Relaxed structures: I-42d CuAlTe2(110) on F-43m ZnTe(110)

1 cell of CuAlTe2(110) on 2 of ZnTe(110), with [1-11] along [1-1-2]; the film is strained by +1.8% and +1.1% in the plane and −1.1% along its normal. The learned potential PET-MAD placed the film on the substrate, for up to three pairs of terminations. DFT then relaxed up to 6 Å on each side of the interface, with the rest of the substrate held and the rest of the film rigid, and the same atoms of each slab alone.

The interface (9 Al, 9 Cu, 36 Te and 18 Zn atoms), relaxed in r2SCAN+rVV10:
72
Lattice="4.303 6.0853 0 -4.303 6.0853 0 0 0 50.4" pbc="T T F"
Te -2.155 4.4 6.881
Te 2.148 4.4 6.881
Zn -0.005 5.62 7.609
Zn -0.005 11.705 7.609
Zn -2.153 3.059 9.142
Zn 2.15 3.059 9.142
Te -0.003 1.528 9.247
Te -0.003 7.613 9.247
Te -2.151 4.547 11.35
Te 2.152 4.547 11.35
Zn 0.001 6.075 11.394
Zn 0.001 12.16 11.394
Te 0 1.521 13.516
Zn -2.151 3.043 13.516
Zn 2.151 3.043 13.516
Te 0 7.607 13.516
Zn 0 0 15.668
Te -2.151 4.564 15.668
Te 2.151 4.564 15.668
Zn 0 6.085 15.668
Te 0 1.521 17.819
Zn -2.151 3.043 17.819
Zn 2.151 3.043 17.819
Te 0 7.607 17.819
Te -2.151 4.561 19.971
Te 2.154 4.564 19.957
Zn 0.005 6.085 19.965
Zn 4.301 6.086 19.96
Te 0.018 1.519 22.099
Zn 2.151 3.077 22.123
Te -0.009 7.604 22.116
Zn 2.16 9.097 22.098
Zn 0.083 6.051 24.237
Te 2.167 4.506 24.296
Te -2.163 4.583 24.253
Zn 4.212 6.119 24.265
Te 0.062 1.508 26.414
Al -2.058 3.013 26.387
Cu 2.109 3.053 26.392
Te -0.03 7.666 26.376
Cu 0.001 0.013 28.485
Te -2.192 4.582 28.502
Te 2.206 4.583 28.456
Al 0.01 6.058 28.496
Te -0.028 1.543 30.552
Cu -2.144 3.04 30.57
Al 2.155 3.047 30.592
Te 0.041 7.623 30.616
Te -2.11 4.576 32.643
Te 2.127 4.593 32.725
Al -4.29 6.088 32.681
Cu 0.002 6.077 32.691
Te 0.041 1.534 34.832
Al -2.139 3.046 34.794
Te -0.025 7.635 34.75
Cu -2.15 9.12 34.782
Te -2.176 4.593 36.934
Te 2.193 4.576 36.852
Al 0.012 6.088 36.89
Cu 0.002 12.163 36.9
Te -0.028 1.53 38.953
Al 2.126 3.058 38.996
Te 0.03 7.67 39.017
Cu -2.126 3.063 39.07
Te 2.115 4.63 41.097
Te -1.997 4.682 41.08
Al -4.249 6.038 41.091
Cu 0.192 6.419 41.279
Al 1.964 8.56 42.413
Cu -2.139 8.646 42.552
Te -0.064 1.448 43.217
Te -0.073 7.586 43.531

The strained slab of I-42d CuAlTe2(110) alone (9 Al, 9 Cu and 18 Te atoms), relaxed in r2SCAN+rVV10:
36
Lattice="4.303 6.0853 0 -4.303 6.0853 0 0 0 30.72" pbc="T T F"
Te 0.106 1.494 6.615
Te 0.075 7.546 6.933
Cu -2.147 8.669 7.572
Al 2.364 8.56 7.724
Cu -0.151 0.313 8.863
Te 2.206 4.634 9.044
Te -2.288 4.675 9.067
Al -0.036 6.048 9.058
Te -0.014 1.582 11.119
Cu 2.136 9.149 11.084
Te 0.047 7.605 11.196
Al -2.108 9.151 11.156
Te -2.111 4.577 13.213
Te 2.125 4.595 13.295
Al -4.292 6.089 13.251
Cu 0 6.079 13.261
Te -0.026 7.637 15.32
Te 0.04 1.535 15.402
Al -2.14 3.047 15.364
Cu -2.151 9.121 15.352
Te 2.192 4.577 17.422
Te -2.178 4.595 17.504
Al 0.011 6.089 17.46
Cu 0 12.164 17.47
Te -0.029 1.531 19.523
Cu -2.127 3.064 19.64
Al 2.124 3.059 19.566
Te 0.029 7.671 19.587
Te 2.113 4.632 21.667
Te -1.998 4.683 21.65
Al -4.25 6.039 21.661
Cu 0.191 6.42 21.849
Al 1.963 8.562 22.983
Cu -2.14 8.647 23.122
Te -0.066 1.449 23.787
Te -0.074 7.588 24.101
